Relaxed structures from a DFT study of EtNH2 adsorbed on bare Co(0001)

They can include metastable forms and reference structures, such as a clean host or a free molecule. Learned potentials proposed many of the starting structures, and made any amorphous part.

A slab (C2Co64H7N, net moment 115.3 μB), relaxed in r2SCAN+rVV10 with the first 32 atoms held:
74
Lattice="9.8533 0 0 -4.9267 8.5332 0 0 0 27" pbc="T T F"
Co 0 1.422 5
Co 2.463 1.422 5
Co 4.927 1.422 5
Co 7.39 1.422 5
Co -1.232 3.555 5
Co 1.232 3.555 5
Co 3.695 3.555 5
Co 6.158 3.555 5
Co -2.463 5.689 5
Co 0 5.689 5
Co 2.463 5.689 5
Co 4.927 5.689 5
Co -3.695 7.822 5
Co -1.232 7.822 5
Co 1.232 7.822 5
Co 3.695 7.822 5
Co 1.232 0.711 7.001
Co 3.695 0.711 7.001
Co 6.158 0.711 7.001
Co 8.622 0.711 7.001
Co 0 2.844 7.001
Co 2.463 2.844 7.001
Co 4.927 2.844 7.001
Co 7.39 2.844 7.001
Co -1.232 4.978 7.001
Co 1.232 4.978 7.001
Co 3.695 4.978 7.001
Co 6.158 4.978 7.001
Co -2.463 7.111 7.001
Co 0 7.111 7.001
Co 2.463 7.111 7.001
Co 4.927 7.111 7.001
Co 3.649 7.842 9.05
Co -0.021 1.434 9.087
Co 2.403 1.435 9.09
Co 4.886 1.448 9.054
Co 7.349 1.447 9.054
Co -1.275 3.577 9.053
Co 1.191 3.584 9.052
Co 3.657 3.577 9.052
Co 6.118 3.578 9.071
Co -2.508 5.711 9.053
Co -0.042 5.713 9.063
Co 2.423 5.713 9.063
Co 4.889 5.71 9.052
Co -1.268 7.843 9.051
Co 1.19 7.845 9.065
Co -3.736 7.869 9.09
Co 3.676 0.73 10.968
Co 6.124 0.73 10.99
Co 8.571 0.729 10.967
Co -0.043 2.876 10.967
Co 2.438 2.877 10.97
Co 4.89 2.863 10.994
Co 7.357 2.862 10.993
Co -1.266 4.998 10.989
Co 1.197 4.999 10.987
Co 3.661 4.998 10.988
Co 6.123 4.999 10.995
Co -2.49 7.114 10.965
Co -0.035 7.131 10.993
Co 2.43 7.131 10.993
Co 4.884 7.114 10.967
Co 1.196 0.73 11.187
N 1.197 0.663 13.274
H 1.974 0.059 13.534
H 0.353 0.16 13.539
H 2.185 2.445 13.713
H 0.433 2.549 13.73
C 1.278 1.928 14.04
C 1.28 1.71 15.542
H 2.131 1.098 15.85
H 0.363 1.212 15.868
H 1.347 2.666 16.064

A slab (C2Co64H7N, net moment 115.3 μB), relaxed in r2SCAN+rVV10 with the first 32 atoms held:
74
Lattice="9.8533 0 0 -4.9267 8.5332 0 0 0 27" pbc="T T F"
Co 0 1.422 5
Co 2.463 1.422 5
Co 4.927 1.422 5
Co 7.39 1.422 5
Co -1.232 3.555 5
Co 1.232 3.555 5
Co 3.695 3.555 5
Co 6.158 3.555 5
Co -2.463 5.689 5
Co 0 5.689 5
Co 2.463 5.689 5
Co 4.927 5.689 5
Co -3.695 7.822 5
Co -1.232 7.822 5
Co 1.232 7.822 5
Co 3.695 7.822 5
Co 1.232 0.711 7.001
Co 3.695 0.711 7.001
Co 6.158 0.711 7.001
Co 8.622 0.711 7.001
Co 0 2.844 7.001
Co 2.463 2.844 7.001
Co 4.927 2.844 7.001
Co 7.39 2.844 7.001
Co -1.232 4.978 7.001
Co 1.232 4.978 7.001
Co 3.695 4.978 7.001
Co 6.158 4.978 7.001
Co -2.463 7.111 7.001
Co 0 7.111 7.001
Co 2.463 7.111 7.001
Co 4.927 7.111 7.001
Co 1.191 3.585 9.05
Co 3.648 7.841 9.049
Co -0.019 1.433 9.087
Co 2.403 1.434 9.09
Co 4.884 1.449 9.054
Co 7.348 1.448 9.053
Co -1.275 3.577 9.053
Co 3.656 3.577 9.053
Co 6.116 3.578 9.071
Co -2.508 5.711 9.053
Co -0.042 5.712 9.063
Co 2.421 5.712 9.065
Co 4.887 5.711 9.053
Co -1.27 7.843 9.053
Co 1.19 7.846 9.064
Co -3.737 7.867 9.092
Co 3.674 0.733 10.97
Co 6.124 0.73 10.989
Co 8.569 0.731 10.962
Co -0.044 2.878 10.965
Co 2.437 2.879 10.968
Co 4.888 2.863 10.995
Co 7.356 2.863 10.994
Co -1.266 4.996 10.987
Co 1.197 4.996 10.993
Co 3.66 4.998 10.99
Co 6.122 4.998 10.992
Co -2.492 7.117 10.969
Co -0.033 7.13 10.988
Co 2.429 7.13 10.993
Co 4.881 7.117 10.969
Co 1.195 0.732 11.189
N 1.136 0.773 13.276
H 0.159 0.644 13.53
H 1.37 1.726 13.548
H -3.215 7.349 13.698
H -1.916 8.526 13.75
C -2.955 8.354 14.044
C -3.137 8.483 15.544
H -4.175 8.299 15.831
H 2.071 0.946 15.892
H -2.512 7.756 16.065

A slab (C2Co64H7N, net moment 115.3 μB), relaxed in r2SCAN+rVV10 with the first 32 atoms held:
74
Lattice="9.8533 0 0 -4.9267 8.5332 0 0 0 27" pbc="T T F"
Co 0 1.422 5
Co 2.463 1.422 5
Co 4.927 1.422 5
Co 7.39 1.422 5
Co -1.232 3.555 5
Co 1.232 3.555 5
Co 3.695 3.555 5
Co 6.158 3.555 5
Co -2.463 5.689 5
Co 0 5.689 5
Co 2.463 5.689 5
Co 4.927 5.689 5
Co -3.695 7.822 5
Co -1.232 7.822 5
Co 1.232 7.822 5
Co 3.695 7.822 5
Co 1.232 0.711 7.001
Co 3.695 0.711 7.001
Co 6.158 0.711 7.001
Co 8.622 0.711 7.001
Co 0 2.844 7.001
Co 2.463 2.844 7.001
Co 4.927 2.844 7.001
Co 7.39 2.844 7.001
Co -1.232 4.978 7.001
Co 1.232 4.978 7.001
Co 3.695 4.978 7.001
Co 6.158 4.978 7.001
Co -2.463 7.111 7.001
Co 0 7.111 7.001
Co 2.463 7.111 7.001
Co 4.927 7.111 7.001
Co -1.276 3.577 9.05
Co 1.191 3.586 9.047
Co -0.018 1.431 9.088
Co 2.402 1.434 9.092
Co 4.884 1.449 9.052
Co 7.349 1.449 9.053
Co 3.656 3.578 9.051
Co 6.117 3.579 9.07
Co -2.508 5.713 9.053
Co -0.042 5.713 9.062
Co 2.421 5.713 9.064
Co 4.887 5.712 9.052
Co -1.271 7.843 9.056
Co 1.19 7.847 9.063
Co 3.648 7.842 9.05
Co -3.736 7.867 9.095
Co 3.676 0.735 10.97
Co 6.124 0.732 10.989
Co 8.57 0.733 10.965
Co -0.045 2.88 10.959
Co 2.436 2.881 10.966
Co 4.889 2.864 10.993
Co 7.357 2.863 10.994
Co -1.266 4.996 10.983
Co 1.196 4.997 10.992
Co 3.66 4.998 10.989
Co 6.121 4.998 10.987
Co -2.494 7.121 10.978
Co -0.032 7.131 10.987
Co 2.428 7.131 10.992
Co 4.88 7.12 10.972
Co 1.197 0.731 11.203
N 1.132 0.878 13.3
H -2.536 6.952 13.345
H 0.991 1.877 13.433
H 0.269 0.433 13.605
H 3.181 0.772 13.702
C 2.252 0.422 14.163
C -2.668 7.453 14.312
H -3.603 7.089 14.747
H -1.843 7.138 14.954
H 2.17 0.896 15.147

A slab (C2Co64H7N, net moment 115.3 μB), relaxed in r2SCAN+rVV10 with the first 32 atoms held:
74
Lattice="9.8533 0 0 -4.9267 8.5332 0 0 0 27" pbc="T T F"
Co 0 1.422 5
Co 2.463 1.422 5
Co 4.927 1.422 5
Co 7.39 1.422 5
Co -1.232 3.555 5
Co 1.232 3.555 5
Co 3.695 3.555 5
Co 6.158 3.555 5
Co -2.463 5.689 5
Co 0 5.689 5
Co 2.463 5.689 5
Co 4.927 5.689 5
Co -3.695 7.822 5
Co -1.232 7.822 5
Co 1.232 7.822 5
Co 3.695 7.822 5
Co 1.232 0.711 7.001
Co 3.695 0.711 7.001
Co 6.158 0.711 7.001
Co 8.622 0.711 7.001
Co 0 2.844 7.001
Co 2.463 2.844 7.001
Co 4.927 2.844 7.001
Co 7.39 2.844 7.001
Co -1.232 4.978 7.001
Co 1.232 4.978 7.001
Co 3.695 4.978 7.001
Co 6.158 4.978 7.001
Co -2.463 7.111 7.001
Co 0 7.111 7.001
Co 2.463 7.111 7.001
Co 4.927 7.111 7.001
Co 1.192 3.586 9.047
Co 3.659 3.577 9.049
Co -0.018 1.433 9.09
Co 2.402 1.432 9.091
Co 4.887 1.449 9.053
Co 7.352 1.448 9.053
Co -1.273 3.577 9.053
Co 6.119 3.578 9.071
Co -2.505 5.711 9.051
Co -0.04 5.713 9.064
Co 2.423 5.712 9.062
Co 4.89 5.713 9.053
Co -1.266 7.843 9.051
Co 1.192 7.846 9.063
Co 3.652 7.841 9.053
Co -3.736 7.867 9.095
Co 3.678 0.733 10.966
Co 6.126 0.732 10.988
Co 8.574 0.733 10.967
Co -0.039 2.879 10.965
Co 2.439 2.882 10.96
Co 4.89 2.863 10.995
Co 7.36 2.863 10.994
Co -1.264 4.997 10.988
Co 1.2 4.996 10.991
Co 3.661 4.995 10.984
Co 6.126 4.997 10.986
Co -2.482 7.12 10.967
Co -0.031 7.13 10.99
Co 2.428 7.13 10.988
Co 4.887 7.121 10.979
Co 1.2 0.73 11.209
N 1.252 0.863 13.308
H 5.15 6.846 13.379
H 1.89 1.641 13.452
H 0.338 1.194 13.61
H -2.396 7.783 13.68
C -3.258 8.253 14.163
C 5.469 7.263 14.342
H 4.6 7.727 14.815
H 5.794 6.427 14.963
H 1.997 0.095 15.138

A slab (C2Co64H7N, net moment 103.6 μB), relaxed in rev-vdW-DF2 with the first 32 atoms held:
74
Lattice="9.8918 0 0 -4.9459 8.5665 0 0 0 27.1053" pbc="T T F"
Co 0 1.428 5.019
Co 2.473 1.428 5.019
Co 4.946 1.428 5.019
Co 7.419 1.428 5.019
Co -1.237 3.569 5.019
Co 1.237 3.569 5.019
Co 3.709 3.569 5.019
Co 6.182 3.569 5.019
Co -2.473 5.711 5.019
Co 0 5.711 5.019
Co 2.473 5.711 5.019
Co 4.946 5.711 5.019
Co -3.709 7.853 5.019
Co -1.237 7.853 5.019
Co 1.237 7.853 5.019
Co 3.709 7.853 5.019
Co 1.237 0.714 7.028
Co 3.709 0.714 7.028
Co 6.182 0.714 7.028
Co 8.656 0.714 7.028
Co 0 2.855 7.028
Co 2.473 2.855 7.028
Co 4.946 2.855 7.028
Co 7.419 2.855 7.028
Co -1.237 4.997 7.028
Co 1.237 4.997 7.028
Co 3.709 4.997 7.028
Co 6.182 4.997 7.028
Co -2.473 7.139 7.028
Co 0 7.139 7.028
Co 2.473 7.139 7.028
Co 4.946 7.139 7.028
Co 0.027 1.412 9.089
Co 2.465 1.411 9.086
Co 4.956 1.425 9.065
Co 7.429 1.425 9.066
Co -1.23 3.561 9.066
Co 1.245 3.566 9.06
Co 3.721 3.562 9.064
Co 6.192 3.563 9.072
Co -2.466 5.703 9.064
Co 0.009 5.706 9.069
Co 2.483 5.706 9.068
Co 4.957 5.704 9.064
Co -1.224 7.846 9.06
Co 1.246 7.846 9.07
Co 3.716 7.847 9.06
Co -3.699 7.868 9.085
Co 3.736 0.707 10.995
Co 6.188 0.71 11.018
Co 8.642 0.708 10.996
Co -0.005 2.868 10.995
Co 2.489 2.866 10.993
Co 4.953 2.851 11.016
Co 7.424 2.851 11.019
Co -1.231 4.994 11.016
Co 1.243 4.996 11.012
Co 3.717 4.993 11.016
Co 6.188 4.993 11.017
Co -2.456 7.116 10.992
Co 0.007 7.134 11.019
Co 2.479 7.134 11.017
Co 4.943 7.117 10.99
Co 1.241 0.713 11.163
N 1.24 0.634 13.24
H 0.425 0.061 13.491
H 2.065 0.074 13.492
H 0.345 2.467 13.722
H 2.113 2.473 13.737
C 1.228 1.888 14.037
C 1.215 1.634 15.537
H 0.322 1.065 15.837
H 2.106 1.07 15.854
H 1.207 2.588 16.085

A slab (C2Co64H7N, net moment 105.7 μB), relaxed in vdW-DF2 with the first 32 atoms held:
74
Lattice="10.2031 0 0 -5.1016 8.8362 0 0 0 27.9585" pbc="T T F"
Co 0 1.472 5.178
Co 2.55 1.472 5.178
Co 5.102 1.472 5.178
Co 7.652 1.472 5.178
Co -1.276 3.681 5.178
Co 1.276 3.681 5.178
Co 3.826 3.681 5.178
Co 6.377 3.681 5.178
Co -2.55 5.891 5.178
Co 0 5.891 5.178
Co 2.55 5.891 5.178
Co 5.102 5.891 5.178
Co -3.826 8.1 5.178
Co -1.276 8.1 5.178
Co 1.276 8.1 5.178
Co 3.826 8.1 5.178
Co 1.276 0.736 7.249
Co 3.826 0.736 7.249
Co 6.377 0.736 7.249
Co 8.928 0.736 7.249
Co 0 2.945 7.249
Co 2.55 2.945 7.249
Co 5.102 2.945 7.249
Co 7.652 2.945 7.249
Co -1.276 5.155 7.249
Co 1.276 5.155 7.249
Co 3.826 5.155 7.249
Co 6.377 5.155 7.249
Co -2.55 7.363 7.249
Co 0 7.363 7.249
Co 2.55 7.363 7.249
Co 5.102 7.363 7.249
Co 1.287 3.677 9.348
Co 3.841 3.673 9.349
Co -2.542 5.881 9.35
Co -1.26 8.091 9.348
Co 3.835 8.092 9.348
Co 0.033 1.453 9.386
Co 2.542 1.452 9.383
Co 5.114 1.469 9.351
Co 7.665 1.469 9.352
Co -1.267 3.672 9.351
Co 6.389 3.674 9.363
Co 0.012 5.884 9.358
Co 2.563 5.884 9.357
Co 5.117 5.882 9.35
Co -3.813 8.119 9.384
Co 1.287 8.092 9.359
Co 3.86 0.728 11.339
Co 8.913 0.728 11.34
Co -0.004 2.96 11.338
Co 2.572 2.958 11.335
Co -2.528 7.335 11.335
Co 5.099 7.337 11.334
Co 6.386 0.731 11.362
Co 5.111 2.939 11.361
Co 7.662 2.938 11.364
Co -1.267 5.149 11.361
Co 3.836 5.148 11.36
Co 6.386 5.149 11.362
Co 1.285 5.151 11.358
Co 0.011 7.357 11.364
Co 2.56 7.357 11.362
Co 1.283 0.736 11.548
N 1.287 0.628 13.731
H 2.09 0.044 13.97
H 0.461 0.079 13.975
H 2.208 2.438 14.277
H 0.45 2.477 14.282
C 1.317 1.878 14.569
C 1.315 1.595 16.077
H 0.417 1.046 16.373
H 2.189 1.006 16.368
H 1.337 2.533 16.637

The free adsorbate (C2H7N), relaxed in rev-vdW-DF2:
10
C2H7N
C -1.151 0.03 -0.087
C 0.266 -0.46 0.176
N 1.203 0.67 0.168
H -1.224 0.498 -1.082
H -1.868 -0.802 -0.056
H -1.444 0.78 0.661
H 0.317 -0.925 1.173
H 0.521 -1.252 -0.557
H 1.224 1.105 -0.758
H 2.155 0.355 0.364

The free adsorbate (C2H7N), relaxed in vdW-DF2:
10
C2H7N
C -1.163 0.031 -0.087
C 0.265 -0.465 0.176
N 1.215 0.679 0.164
H -1.236 0.498 -1.073
H -1.873 -0.799 -0.058
H -1.456 0.77 0.66
H 0.321 -0.923 1.166
H 0.52 -1.247 -0.555
H 1.249 1.095 -0.765
H 2.159 0.361 0.372
